Relaxed structures: I41/amd HfSiO4(101) on P-3m1 ZrSe2(0001)

3 cells of HfSiO4(101) on 7 of ZrSe2(0001), with [010] along [1-100]; the film is strained by +0.3% and −0.1% in the plane and +0.0% along its normal. The learned potential PET-MAD placed the film on the substrate, for up to three pairs of terminations. DFT then relaxed up to 6 Å on each side of the interface, with the rest of the substrate held and the rest of the film rigid, and the same atoms of each slab alone.

The interface (30 Hf, 120 O, 56 Se, 30 Si and 28 Zr atoms), relaxed in r2SCAN+rVV10:
264
Lattice="0 6.5747 0 -13.2856 -3.2873 0 0 0 60.48" pbc="T T F"
Se -11.386 -2.192 7.806
Se -13.284 1.095 7.806
Se -9.488 1.095 7.806
Se -5.692 1.095 7.806
Se -1.896 1.095 7.806
Se -7.59 4.383 7.806
Se -3.795 4.383 7.806
Zr -11.393 -0.009 9.368
Zr -7.597 -0.009 9.368
Zr -3.801 -0.009 9.368
Zr -9.495 3.279 9.368
Zr -5.699 3.279 9.368
Zr -1.903 3.279 9.368
Zr -0.005 6.566 9.368
Se -9.491 -1.095 10.925
Se -5.695 -1.095 10.925
Se -11.389 2.193 10.925
Se -7.593 2.193 10.925
Se -3.797 2.193 10.925
Se -0.001 2.193 10.925
Se -1.899 5.48 10.925
Se -11.388 -2.192 13.944
Se -9.49 1.096 13.944
Se -5.694 1.096 13.944
Se -1.898 1.096 13.944
Se -7.592 4.383 13.944
Se -3.796 4.383 13.944
Se 0 4.383 13.944
Zr -11.388 0 15.512
Zr -7.592 0 15.512
Zr -3.796 0 15.512
Zr 0 0 15.512
Zr -9.49 3.287 15.512
Zr -5.694 3.287 15.512
Zr -1.898 3.287 15.512
Se -9.49 -1.096 17.079
Se -5.694 -1.096 17.079
Se -11.388 2.192 17.079
Se -7.592 2.192 17.079
Se -3.796 2.192 17.079
Se 0 2.192 17.079
Se -1.898 5.479 17.079
Se -11.388 -2.192 20.136
Se -9.49 1.096 20.136
Se -5.694 1.096 20.136
Se -1.898 1.096 20.136
Se -7.592 4.383 20.136
Se -3.796 4.383 20.136
Se 0 4.383 20.136
Zr -11.388 0 21.704
Zr -7.592 0 21.704
Zr -3.796 0 21.704
Zr 0 0 21.704
Zr -9.49 3.287 21.704
Zr -5.694 3.287 21.704
Zr -1.898 3.287 21.704
Se -9.49 -1.096 23.272
Se -5.694 -1.096 23.272
Se -11.388 2.192 23.272
Se -7.592 2.192 23.272
Se -3.796 2.192 23.272
Se 0 2.192 23.272
Se -1.898 5.479 23.272
Se -11.421 -2.191 26.328
Se -13.265 1.078 26.335
Se -9.54 1.097 26.307
Se -5.711 1.068 26.285
Se -1.88 1.115 26.282
Se -7.585 4.386 26.286
Se -3.825 4.38 26.287
Zr -3.76 0.015 27.833
Zr -5.704 3.228 27.844
Zr -11.378 -0.042 27.92
Zr -7.655 0.012 27.851
Zr -9.467 3.316 27.854
Zr -1.934 3.311 27.858
Zr -0.044 6.553 27.877
Se -5.692 -1.101 29.378
Se -11.389 2.201 29.427
Se -7.602 2.186 29.417
Se -3.817 2.18 29.429
Se -1.917 5.484 29.398
Se -9.48 -1.104 29.453
Se -0.046 2.182 29.492
O -10.726 -2.377 32.111
O -10.724 0.215 32.116
O -1.866 0.218 32.105
O -6.281 0.909 32.122
O -6.288 3.503 32.124
O -1.86 4.195 32.11
Hf -6.042 -1.082 32.22
Hf -10.49 2.206 32.222
Hf -1.604 2.207 32.214
O -8.062 -1.08 32.541
O -3.625 2.21 32.546
O -12.507 2.206 32.559
O -12.975 -1.083 32.941
Si -11.312 -1.082 32.87
O -8.55 2.203 32.898
Si -6.884 2.205 32.865
O -4.113 5.49 32.911
Si -2.453 5.494 32.866
Si -7.967 -1.084 34.127
Si -12.398 2.204 34.141
Si -3.535 2.204 34.13
O -6.316 -1.084 34.275
O -10.744 2.204 34.266
O -1.88 2.201 34.257
O -11.145 -1.083 34.53
O -6.729 2.205 34.528
O -2.287 5.495 34.524
O -8.649 0.138 34.936
O -13.077 0.982 34.948
O -4.22 0.983 34.935
O -4.214 3.425 34.94
O -8.653 4.269 34.932
O -13.072 -3.15 34.951
Hf -4.439 -1.083 35.231
Hf -8.865 2.204 35.23
Hf -0.006 2.204 35.233
Hf -9.921 -1.081 36.309
Hf -5.494 2.207 36.308
Hf -1.065 5.494 36.313
O -10.174 0.989 36.646
O -1.319 0.989 36.646
O -1.33 3.426 36.65
O -5.745 4.276 36.648
O -5.754 0.139 36.653
O -10.184 3.426 36.651
O -12.082 -1.082 36.909
O -7.654 2.205 36.908
O -3.226 5.493 36.908
O -8.098 -1.103 37.416
Si -6.48 -1.083 37.427
O -12.527 2.185 37.416
Si -10.909 2.204 37.427
O -3.67 2.185 37.416
Si -2.052 2.204 37.427
Si -11.922 -1.087 38.529
O -10.304 -1.062 38.541
Si -7.493 2.201 38.529
O -5.876 2.225 38.541
Si -3.065 5.488 38.529
O -1.447 5.513 38.541
O -6.3 -1.084 39.039
O -10.728 2.203 39.039
O -1.871 2.203 39.039
O -12.628 -2.307 39.33
O -12.618 0.127 39.345
O -3.761 0.127 39.345
O -8.2 0.98 39.33
O -8.19 3.414 39.345
O -3.771 4.268 39.33
Hf -8.493 -1.087 39.629
Hf -12.921 2.201 39.629
Hf -4.064 2.201 39.629
Hf -5.061 -1.083 40.739
Hf -9.49 2.204 40.739
Hf -0.633 2.204 40.739
O -9.797 -2.297 41.019
O -9.779 0.137 41.042
O -0.922 0.137 41.042
O -5.369 0.99 41.019
O -5.35 3.424 41.042
O -0.94 4.278 41.019
O -7.253 -1.091 41.329
O -11.682 2.196 41.329
O -2.825 2.196 41.329
O -12.107 -1.103 41.829
Si -10.489 -1.083 41.84
O -7.678 2.185 41.829
Si -6.061 2.204 41.84
O -3.25 5.472 41.829
Si -1.632 5.491 41.84
Si -7.074 -1.087 42.942
Si -11.502 2.201 42.942
Si -2.645 2.201 42.942
O -5.456 -1.062 42.954
O -9.884 2.225 42.954
O -1.027 2.225 42.954
O -10.309 -1.084 43.453
O -5.88 2.203 43.453
O -1.452 5.49 43.453
O -12.209 0.98 43.743
O -3.351 0.98 43.743
O -7.78 4.268 43.743
O -7.77 0.127 43.758
O -12.199 3.414 43.758
O -3.342 3.414 43.758
Hf -12.502 -1.087 44.042
Hf -8.073 2.201 44.042
Hf -3.645 5.488 44.042
Hf -9.07 -1.083 45.153
Hf -4.642 2.204 45.153
Hf -0.213 5.491 45.153
O -9.378 0.99 45.432
O -0.521 0.99 45.432
O -4.949 4.278 45.432
O -4.931 0.137 45.455
O -9.359 3.424 45.455
O -0.502 3.424 45.455
O -11.262 -1.091 45.743
O -6.834 2.196 45.743
O -2.405 5.484 45.743
O -7.259 -1.103 46.242
O -11.687 2.185 46.242
O -2.83 2.185 46.242
Si -5.641 -1.083 46.253
Si -10.069 2.204 46.253
Si -1.212 2.204 46.253
Si -11.082 -1.087 47.355
O -9.465 -1.062 47.367
Si -6.654 2.201 47.355
O -5.036 2.225 47.367
Si -2.225 5.488 47.355
O -0.608 5.513 47.367
O -5.46 -1.084 47.866
O -9.889 2.203 47.866
O -1.032 2.203 47.866
O -11.801 -2.308 48.13
O -11.812 0.13 48.132
O -2.955 0.13 48.132
O -7.372 0.979 48.13
O -7.384 3.417 48.132
O -2.944 4.267 48.13
Hf -7.631 -1.088 48.476
Hf -12.059 2.199 48.476
Hf -3.202 2.199 48.476
Hf -13.133 -1.087 49.554
Hf -8.705 2.201 49.554
Hf -4.276 5.488 49.554
O -8.896 0.136 49.839
O -0.039 0.136 49.839
O -4.477 0.981 49.834
O -4.468 3.424 49.839
O -8.905 4.268 49.834
O -0.048 4.268 49.834
O -6.402 -1.09 50.264
O -10.831 2.197 50.264
O -1.974 2.197 50.264
O -11.233 -1.08 50.504
O -6.805 2.207 50.504
O -2.376 5.494 50.504
Si -9.573 -1.084 50.647
Si -5.145 2.203 50.647
Si -0.716 5.491 50.647
Si -6.247 -1.084 51.944
O -4.579 -1.083 51.871
Si -10.675 2.203 51.944
O -9.008 2.205 51.871
Si -1.818 2.203 51.944
O -0.15 2.205 51.871
O -9.475 -1.085 52.226
O -5.046 2.203 52.226
O -0.618 5.49 52.226
Hf -11.495 -1.083 52.518
Hf -7.066 2.204 52.518
Hf -2.637 5.491 52.518
O -6.825 0.226 52.675
O -11.254 0.895 52.681
O -2.397 0.895 52.681
O -11.254 3.513 52.675
O -2.397 3.513 52.675
O -6.825 4.182 52.681

The strained slab of I41/amd HfSiO4(101) alone (30 Hf, 120 O and 30 Si atoms), relaxed in r2SCAN+rVV10:
180
Lattice="0 6.5747 0 -13.2856 -3.2873 0 0 0 33.6" pbc="T T F"
O -10.729 -2.394 6.505
O -10.732 0.221 6.503
O -1.875 0.221 6.503
O -6.3 0.893 6.505
O -6.303 3.508 6.503
O -1.872 4.18 6.505
Hf -6.059 -1.087 6.671
Hf -10.487 2.2 6.671
Hf -1.63 2.2 6.671
O -8.076 -1.086 6.971
O -12.505 2.202 6.971
O -3.648 2.201 6.971
Si -11.309 -1.087 7.249
Si -6.88 2.2 7.249
Si -2.451 5.488 7.249
O -12.976 -1.088 7.322
O -8.548 2.199 7.322
O -4.119 5.486 7.322
Si -7.978 -1.087 8.55
Si -12.407 2.2 8.55
Si -3.55 2.2 8.55
O -6.317 -1.089 8.685
O -10.746 2.199 8.685
O -1.889 2.199 8.685
O -11.144 -1.084 8.922
O -6.716 2.203 8.922
O -2.287 5.49 8.922
O -13.073 -3.152 9.361
O -8.644 0.135 9.361
O -13.078 0.978 9.358
O -4.221 0.978 9.358
O -4.216 3.423 9.361
O -8.65 4.265 9.358
Hf -13.282 -1.086 9.642
Hf -4.425 -1.086 9.642
Hf -8.853 2.201 9.642
Hf -9.923 -1.084 10.721
Hf -5.494 2.204 10.721
Hf -1.066 5.491 10.721
O -5.755 0.136 11.061
O -10.174 0.987 11.057
O -1.317 0.987 11.057
O -10.184 3.423 11.061
O -1.327 3.423 11.061
O -5.745 4.274 11.057
O -12.079 -1.085 11.317
O -7.65 2.203 11.317
O -3.221 5.49 11.317
O -8.097 -1.105 11.827
Si -6.479 -1.086 11.837
O -12.526 2.182 11.827
Si -10.908 2.201 11.837
O -3.669 2.182 11.827
Si -2.051 2.201 11.837
Si -11.921 -1.089 12.94
Si -7.492 2.198 12.94
Si -3.064 5.485 12.94
O -10.303 -1.065 12.951
O -5.875 2.222 12.951
O -1.446 5.51 12.951
O -6.299 -1.087 13.45
O -10.727 2.2 13.45
O -1.87 2.2 13.45
O -12.627 -2.31 13.741
O -8.199 0.977 13.741
O -3.77 4.265 13.741
O -12.617 0.124 13.756
O -3.76 0.124 13.756
O -8.189 3.411 13.756
Hf -8.492 -1.089 14.04
Hf -12.92 2.198 14.04
Hf -4.063 2.198 14.04
Hf -5.06 -1.086 15.15
Hf -9.489 2.201 15.15
Hf -0.632 2.201 15.15
O -9.797 -2.3 15.43
O -5.368 0.988 15.43
O -0.94 4.275 15.43
O -9.778 0.134 15.452
O -0.921 0.134 15.452
O -5.349 3.422 15.452
O -7.253 -1.094 15.74
O -11.681 2.194 15.74
O -2.824 2.193 15.74
O -12.106 -1.105 16.24
O -7.678 2.182 16.24
O -3.249 5.469 16.24
Si -10.488 -1.086 16.25
Si -6.06 2.201 16.25
Si -1.631 5.489 16.25
Si -7.073 -1.089 17.353
O -5.455 -1.065 17.364
Si -11.501 2.198 17.353
O -9.884 2.222 17.364
Si -2.644 2.198 17.353
O -1.026 2.222 17.364
O -10.308 -1.087 17.863
O -5.879 2.2 17.863
O -1.451 5.488 17.863
O -7.769 0.124 18.169
O -12.208 0.977 18.154
O -3.351 0.977 18.154
O -12.198 3.411 18.169
O -3.341 3.411 18.169
O -7.779 4.265 18.154
Hf -12.501 -1.089 18.453
Hf -8.072 2.198 18.453
Hf -3.644 5.485 18.453
Hf -9.069 -1.086 19.563
Hf -4.641 2.201 19.563
Hf -0.212 5.489 19.563
O -9.377 0.988 19.843
O -0.52 0.987 19.843
O -4.949 4.275 19.843
O -4.93 0.134 19.865
O -9.358 3.422 19.865
O -0.501 3.422 19.865
O -11.261 -1.094 20.153
O -6.833 2.193 20.153
O -2.405 5.481 20.153
O -7.258 -1.105 20.653
Si -5.64 -1.086 20.663
O -11.686 2.182 20.653
Si -10.069 2.201 20.663
O -2.829 2.182 20.653
Si -1.212 2.201 20.663
Si -11.082 -1.089 21.766
O -9.464 -1.065 21.777
Si -6.653 2.198 21.766
O -5.035 2.222 21.777
Si -2.224 5.485 21.766
O -0.607 5.51 21.777
O -5.46 -1.087 22.276
O -9.888 2.2 22.276
O -1.031 2.2 22.276
O -11.8 -2.311 22.541
O -11.812 0.127 22.543
O -2.954 0.127 22.543
O -7.372 0.977 22.541
O -7.383 3.414 22.543
O -2.943 4.264 22.541
Hf -7.63 -1.091 22.886
Hf -12.058 2.196 22.886
Hf -3.201 2.196 22.886
Hf -13.132 -1.089 23.964
Hf -8.704 2.198 23.964
Hf -4.275 5.485 23.964
O -8.896 0.133 24.25
O -0.038 0.133 24.25
O -4.476 0.978 24.244
O -4.467 3.421 24.25
O -8.904 4.266 24.244
O -0.047 4.266 24.244
O -6.401 -1.093 24.675
O -10.83 2.195 24.675
O -1.973 2.195 24.675
O -11.232 -1.083 24.915
O -6.804 2.204 24.915
O -2.375 5.491 24.915
Si -9.572 -1.087 25.058
Si -5.144 2.2 25.058
Si -0.715 5.488 25.058
O -4.578 -1.085 26.281
O -9.007 2.202 26.281
O -0.15 2.202 26.281
Si -6.246 -1.087 26.355
Si -10.675 2.2 26.355
Si -1.817 2.2 26.355
O -9.474 -1.087 26.637
O -5.045 2.2 26.637
O -0.617 5.487 26.637
Hf -11.494 -1.086 26.928
Hf -7.065 2.201 26.928
Hf -2.636 5.489 26.928
O -6.824 0.223 27.086
O -11.253 0.892 27.092
O -2.396 0.892 27.092
O -11.253 3.511 27.086
O -2.396 3.511 27.086
O -6.824 4.18 27.092
